Relaxed crystal structures

Sr3BN3 (P4/mmm), relaxed in r2SCAN:
{"group": "P4/mmm", "cell": {"a": 3.825, "c": 8.394}, "sites": [["Sr", "1a", 0, 0, 0], ["Sr", "2h", 0.5, 0.5, 0.2858], ["N", "1c", 0.5, 0.5, 0], ["B", "1b", 0, 0, 0.5], ["N", "2g", 0, 0, 0.3392]]}

Ta2BN (Cmcm), relaxed in r2SCAN:
{"group": "Cmcm", "cell": {"a": 3.149, "b": 17.837, "c": 3.105}, "sites": [["Ta", "4c", 0, 0.0726, 0.25], ["Ta", "4c", 0, 0.32, 0.25], ["B", "4c", 0, 0.4721, 0.25], ["N", "4c", 0, 0.1959, 0.25]]}

W6B4N13 (P-6), relaxed in r2SCAN:
{"group": "P-6", "cell": {"a": 5.006, "c": 11.381}, "sites": [["W", "6l", 0.3334, 0.0009, 0.1283], ["N", "3j", 0.6668, 0.0001, 0], ["N", "6l", 0.666, -0.0008, 0.2263], ["B", "1f", "2/3", "1/3", 0.5], ["B", "3k", 0.1669, 0.3333, 0.5], ["N", "1d", "1/3", "2/3", 0.5], ["N", "3k", 0.3333, 0.166, 0.5]]}

Na12B3N7 (P1), relaxed in r2SCAN:
{"group": "P1", "cell": {"a": 5.654, "b": 7.779, "c": 7.86, "alpha": 89.4, "beta": 112.3, "gamma": 90.6}, "sites": [["Na", "1a", 0.243, 0.463, 0.453], ["Na", "1a", 0.6927, 0.9412, -0.0328], ["Na", "1a", 0.7721, 0.552, 0.5035], ["Na", "1a", 0.242, 0.0754, -0.0251], ["Na", "1a", 0.2138, 0.0793, 0.3344], ["Na", "1a", 0.8492, 0.52, 0.096], ["Na", "1a", 0.7462, 0.9937, 0.5898], ["Na", "1a", 0.2574, 0.4702, 0.8727], ["Na", "1a", 0.6519, 0.2374, 0.2876], ["Na", "1a", 0.2638, 0.7171, 0.1617], ["Na", "1a", 0.2479, 0.803, 0.6527], ["Na", "1a", 0.7511, 0.3037, 0.791], ["B", "1a", 0.783, 0.8323, 0.2962], ["B", "1a", 0.789, 0.6937, 0.7981], ["B", "1a", 0.2021, 0.1879, 0.6475], ["N", "1a", 0.2237, 0.3486, 0.1506], ["N", "1a", 0.5826, 0.9402, 0.2471], ["N", "1a", 0.5853, 0.5868, 0.7518], ["N", "1a", 0.4153, 0.0924, 0.6991], ["N", "1a", 0.9824, 0.7244, 0.3421], ["N", "1a", 0.9899, 0.8026, 0.8466], ["N", "1a", -0.0107, 0.2838, 0.5951]]}

Sr15B4N14 (P4), relaxed in r2SCAN:
{"group": "P4", "cell": {"a": 8.556, "c": 8.383}, "sites": [["Sr", "1a", 0, 0, 0.03], ["Sr", "4d", 0.3987, 0.8008, 0.0137], ["Sr", "4d", 0.2897, 0.0955, 0.2993], ["Sr", "1b", 0.5, 0.5, 0.2957], ["Sr", "4d", 0.3121, 0.1053, 0.7218], ["Sr", "1b", 0.5, 0.5, 0.7252], ["B", "4d", 0.399, 0.7998, 0.5101], ["N", "1a", 0, 0, 0.3344], ["N", "4d", 0.2997, 0.0999, 0.0028], ["N", "1b", 0.5, 0.5, 0.0078], ["N", "4d", 0.4027, 0.7981, 0.3501], ["N", "4d", 0.396, 0.8017, 0.6718]]}

Sr24B7N23 (P4mm), relaxed in r2SCAN:
{"group": "P4mm", "cell": {"a": 10.824, "c": 8.389}, "sites": [["Sr", "1a", 0, 0, 0.03], ["Sr", "4d", 0.2489, 0.2489, 0.011], ["Sr", "2c", 0.5, 0, 0.019], ["Sr", "1b", 0.5, 0.5, 0.0137], ["Sr", "4e", 0.24, 0, 0.3004], ["Sr", "4f", 0.2493, 0.5, 0.2971], ["Sr", "4e", 0.2611, 0, 0.7228], ["Sr", "4f", 0.2513, 0.5, 0.7262], ["B", "4d", 0.2498, 0.2498, 0.5106], ["B", "2c", 0.5, 0, 0.5129], ["B", "1b", 0.5, 0.5, 0.5108], ["N", "1a", 0, 0, 0.3344], ["N", "4e", 0.2498, 0, 0.0045], ["N", "4f", 0.2499, 0.5, 0.0102], ["N", "4d", 0.2522, 0.2522, 0.3503], ["N", "4d", 0.2474, 0.2474, 0.6718], ["N", "2c", 0.5, 0, 0.353], ["N", "2c", 0.5, 0, 0.6745], ["N", "1b", 0.5, 0.5, 0.3501], ["N", "1b", 0.5, 0.5, 0.6719]]}

Sr21B6N20 (P2), relaxed in r2SCAN:
{"group": "P2", "cell": {"a": 8.554, "b": 8.388, "c": 12.104, "beta": 98.09}, "sites": [["Sr", "1a", 0, 0.03, 0], ["Sr", "2e", 0.427, 0.014, 0.1421], ["Sr", "2e", 0.1424, 0.0118, 0.7156], ["Sr", "2e", 0.2855, 0.0179, 0.4283], ["Sr", "2e", 0.2759, 0.2992, 0.9314], ["Sr", "2e", 0.1364, 0.3011, 0.2058], ["Sr", "2e", 0.5707, 0.2988, 0.3555], ["Sr", "1b", 0, 0.2981, 0.5], ["Sr", "2e", 0.2973, 0.7217, 0.9247], ["Sr", "2e", 0.1498, 0.7235, 0.224], ["Sr", "2e", 0.5725, 0.7281, 0.3587], ["Sr", "1b", 0, 0.7273, 0.5], ["B", "2e", 0.4273, 0.5113, 0.1428], ["B", "2e", 0.1427, 0.511, 0.7145], ["B", "2e", 0.2864, 0.5135, 0.4296], ["N", "1a", 0, 0.3343, 0], ["N", "2e", 0.2854, 0.0027, 0.9286], ["N", "2e", 0.1429, 0.0051, 0.2143], ["N", "2e", 0.5712, 0.012, 0.3571], ["N", "1b", 0, 0.0112, 0.5], ["N", "2e", 0.4312, 0.3513, 0.1439], ["N", "2e", 0.1439, 0.3507, 0.7119], ["N", "2e", 0.2863, 0.3532, 0.4295], ["N", "2e", 0.424, 0.6729, 0.1415], ["N", "2e", 0.1414, 0.6723, 0.717], ["N", "2e", 0.2862, 0.6749, 0.4293]]}

Sr21B6N20 (Pm), relaxed in r2SCAN:
{"group": "Pm", "cell": {"a": 8.522, "b": 8.299, "c": 12.05, "beta": 98.14}, "sites": [["Sr", "1a", 0, 0, 0], ["Sr", "1a", 0.4286, 0, 0.1414], ["Sr", "1a", 0.5698, 0, 0.8591], ["Sr", "1a", 0.1425, 0, 0.7163], ["Sr", "1a", 0.8592, 0, 0.2841], ["Sr", "1a", 0.2846, 0, 0.4254], ["Sr", "1a", 0.7155, 0, 0.5737], ["Sr", "2c", 0.2795, 0.2976, 0.9307], ["Sr", "2c", 0.8588, 0.2947, 0.7891], ["Sr", "2c", 0.1418, 0.2973, 0.2086], ["Sr", "2c", 0.7182, 0.2945, 0.0712], ["Sr", "2c", 0.573, 0.2861, 0.3577], ["Sr", "2c", 0.4276, 0.286, 0.6429], ["Sr", "2c", 0.0008, 0.2863, 0.4997], ["B", "1b", 0.4349, 0.5, 0.1432], ["B", "1b", 0.5684, 0.5, 0.858], ["B", "1b", 0.1424, 0.5, 0.7137], ["B", "1b", 0.8583, 0.5, 0.2862], ["B", "1b", 0.2854, 0.5, 0.4258], ["B", "1b", 0.7158, 0.5, 0.5745], ["N", "1b", 0.018, 0.5, 1.0043], ["N", "1a", 0.2768, 0, 0.9314], ["N", "1a", 0.8599, 0, 0.792], ["N", "1a", 0.722, 0, 0.0691], ["N", "1a", 0.1397, 0, 0.2071], ["N", "1a", 0.5714, 0, 0.3574], ["N", "1a", 0.4291, 0, 0.643], ["N", "1a", 0.0002, 0, 0.5], ["N", "2c", 0.4361, 0.3376, 0.1431], ["N", "2c", 0.5679, 0.3376, 0.8582], ["N", "2c", 0.1426, 0.3376, 0.7135], ["N", "2c", 0.8583, 0.3376, 0.2863], ["N", "2c", 0.2851, 0.3376, 0.4252], ["N", "2c", 0.7161, 0.3376, 0.5751]]}

Sr21B6N20 (P1), relaxed in r2SCAN:
{"group": "P1", "cell": {"a": 8.555, "b": 9.236, "c": 12.105, "alpha": 82.58, "beta": 98.08, "gamma": 68.02}, "sites": [["Sr", "1a", 0.9936, 0.015, 0.998], ["Sr", "1a", 0.4273, 0.0153, 0.1387], ["Sr", "1a", 0.5568, 0.0387, 0.8529], ["Sr", "1a", 0.1431, 0.0155, 0.7125], ["Sr", "1a", 0.8539, 0.0174, 0.2842], ["Sr", "1a", 0.2787, 0.02, 0.4219], ["Sr", "1a", 0.7111, 0.0169, 0.5716], ["Sr", "1a", 0.1448, 0.3018, 0.8904], ["Sr", "1a", 0.6001, 0.3026, 0.0267], ["Sr", "1a", 0.0091, 0.3023, 0.1611], ["Sr", "1a", 0.7392, 0.3029, 0.7522], ["Sr", "1a", 0.4441, 0.2999, 0.3129], ["Sr", "1a", 0.3021, 0.3016, 0.5992], ["Sr", "1a", 0.8728, 0.301, 0.4576], ["Sr", "1a", 0.991, 0.7255, 0.8209], ["Sr", "1a", 0.397, 0.7244, 0.972], ["Sr", "1a", 0.8435, 0.7246, 0.12], ["Sr", "1a", 0.543, 0.729, 0.6713], ["Sr", "1a", 0.2654, 0.7277, 0.2539], ["Sr", "1a", 0.1186, 0.7306, 0.5368], ["Sr", "1a", 0.6913, 0.7298, 0.3955], ["B", "1a", 0.2118, 0.5113, 0.0692], ["B", "1a", 0.3551, 0.517, 0.7827], ["B", "1a", 0.9265, 0.5134, 0.6414], ["B", "1a", 0.6414, 0.5124, 0.2126], ["B", "1a", 0.0686, 0.5154, 0.3562], ["B", "1a", 0.4959, 0.5159, 0.4972], ["N", "1a", 0.858, 0.3342, 0.9519], ["N", "1a", 0.2912, 0.0053, 0.9257], ["N", "1a", 0.8539, 0.0064, 0.7843], ["N", "1a", 0.7119, 0.0064, 0.0689], ["N", "1a", 0.142, 0.01, 0.214], ["N", "1a", 0.5697, 0.0132, 0.3558], ["N", "1a", 0.4278, 0.0123, 0.6428], ["N", "1a", -0.0019, 0.0142, 0.4984], ["N", "1a", 0.2832, 0.3515, 0.0939], ["N", "1a", 0.4177, 0.3573, 0.8043], ["N", "1a", 0.9958, 0.3531, 0.6617], ["N", "1a", 0.7069, 0.3522, 0.2385], ["N", "1a", 0.1363, 0.3553, 0.3795], ["N", "1a", 0.5627, 0.3558, 0.52], ["N", "1a", 0.1401, 0.6728, 0.0442], ["N", "1a", 0.2909, 0.6782, 0.761], ["N", "1a", 0.8568, 0.6745, 0.6209], ["N", "1a", 0.5753, 0.6734, 0.1864], ["N", "1a", 0.0003, 0.6767, 0.3325], ["N", "1a", 0.4286, 0.6773, 0.4745]]}

Sr21B6N20 (Pm), relaxed in r2SCAN:
{"group": "Pm", "cell": {"a": 8.551, "b": 8.417, "c": 12.121, "beta": 98.13}, "sites": [["Sr", "1a", 0, 0, 0], ["Sr", "1a", 0.4187, 0, 0.1447], ["Sr", "1a", 0.578, 0, 0.8587], ["Sr", "1a", 0.1424, 0, 0.7221], ["Sr", "1a", 0.8594, 0, 0.2924], ["Sr", "1a", 0.2897, 0, 0.4403], ["Sr", "1a", 0.7144, 0, 0.5771], ["Sr", "2c", 0.2871, 0.2934, 0.9224], ["Sr", "2c", 0.8615, 0.2943, 0.7809], ["Sr", "2c", 0.1509, 0.2825, 0.2301], ["Sr", "2c", 0.6955, 0.282, 0.0777], ["Sr", "2c", 0.5761, 0.2845, 0.3635], ["Sr", "2c", 0.422, 0.2898, 0.6501], ["Sr", "2c", 0.0075, 0.2894, 0.5131], ["B", "1b", 0.4225, 0.5, 0.1482], ["B", "1b", 0.5805, 0.5, 0.8647], ["B", "1b", 0.1233, 0.5, 0.7589], ["B", "1b", 0.8601, 0.5, 0.2805], ["B", "1b", 0.29, 0.5, 0.4313], ["B", "1b", 0.713, 0.5, 0.571], ["N", "1b", 0.0626, 0.5, 0.878], ["N", "1a", 0.2763, 0, 0.9397], ["N", "1a", 0.8595, 0, 0.7984], ["N", "1a", 0.715, 0, 0.076], ["N", "1a", 0.1403, 0, 0.218], ["N", "1a", 0.5696, 0, 0.3613], ["N", "1a", 0.4313, 0, 0.6486], ["N", "1a", 0.0003, 0, 0.5039], ["N", "2c", 0.4231, 0.3397, 0.1482], ["N", "2c", 0.58, 0.3398, 0.8649], ["N", "2c", 0.1472, 0.3402, 0.7131], ["N", "2c", 0.8601, 0.3395, 0.2797], ["N", "2c", 0.2897, 0.3397, 0.4305], ["N", "2c", 0.7136, 0.3398, 0.5711]]}
